Relaxed structures: I41/amd Sn(110) on P-6m2 MoP(10-11)

2 cells of Sn(110) on 2 of MoP(10-11), with [1-1-1] along [11-2-3]; the film is strained by +3.1% and +0.9% in the plane and −1.4% along its normal. The learned potential PET-MAD placed the film on the substrate, for up to three pairs of terminations. DFT then relaxed up to 6 Å on each side of the interface, with the rest of the substrate held and the rest of the film rigid, and the same atoms of each slab alone.

The interface (Mo12P12Sn12), relaxed in r2SCAN+rVV10:
36
Lattice="-1.6146 4.2347 0 -4.8438 -4.2347 0 0 0 38.4" pbc="T T F"
P -4.846 -3.061 7.636
P -3.232 1.174 7.636
Mo -4.846 -0.617 8.146
Mo -1.617 -0.617 8.146
P -3.232 -1.264 9.777
P -1.618 2.971 9.777
Mo -4.846 -3.096 10.137
Mo -3.231 1.138 10.137
P -4.847 0.536 11.869
P -1.617 0.536 11.869
Mo -3.23 -1.276 12.227
Mo -1.616 2.959 12.227
P -4.841 -1.866 13.976
P -3.232 2.378 13.986
Mo -4.838 0.558 14.307
Mo -1.623 0.56 14.31
P -1.611 4.207 16.018
P -3.238 -0.009 16.064
Mo -4.841 -1.837 16.41
Mo -3.24 2.399 16.441
P -3.28 -2.491 18.245
P -1.568 1.719 18.218
Mo -1.619 4.127 18.384
Mo -3.218 -0.056 18.477
Sn -3.182 2.589 20.281
Sn -4.924 -0.503 20.695
Sn -4.544 -2.781 22.549
Sn -1.871 -0.637 23.056
Sn -3.999 0.699 24.659
Sn -1.328 2.701 24.84
Sn -3.046 -1.509 26.838
Sn -0.625 0.608 26.838
Sn -5.073 -0.459 28.922
Sn -2.652 1.658 28.922
Sn -4.233 -2.566 30.858
Sn -1.811 -0.448 30.858

The strained slab of I41/amd Sn(110) alone (Sn12), relaxed in r2SCAN+rVV10:
12
Lattice="-1.6146 4.2347 0 -4.8438 -4.2347 0 0 0 23.04" pbc="T T F"
Sn -5.917 -0.811 6.41
Sn -3.495 1.306 6.412
Sn -4.45 -2.647 8.271
Sn -2.027 -0.53 8.271
Sn -4.347 0.338 10.503
Sn -1.925 2.456 10.503
Sn -3.175 -1.638 12.517
Sn -0.753 0.48 12.517
Sn -5.202 -0.587 14.601
Sn -2.78 1.53 14.601
Sn -4.362 -2.694 16.537
Sn -1.94 -0.577 16.537
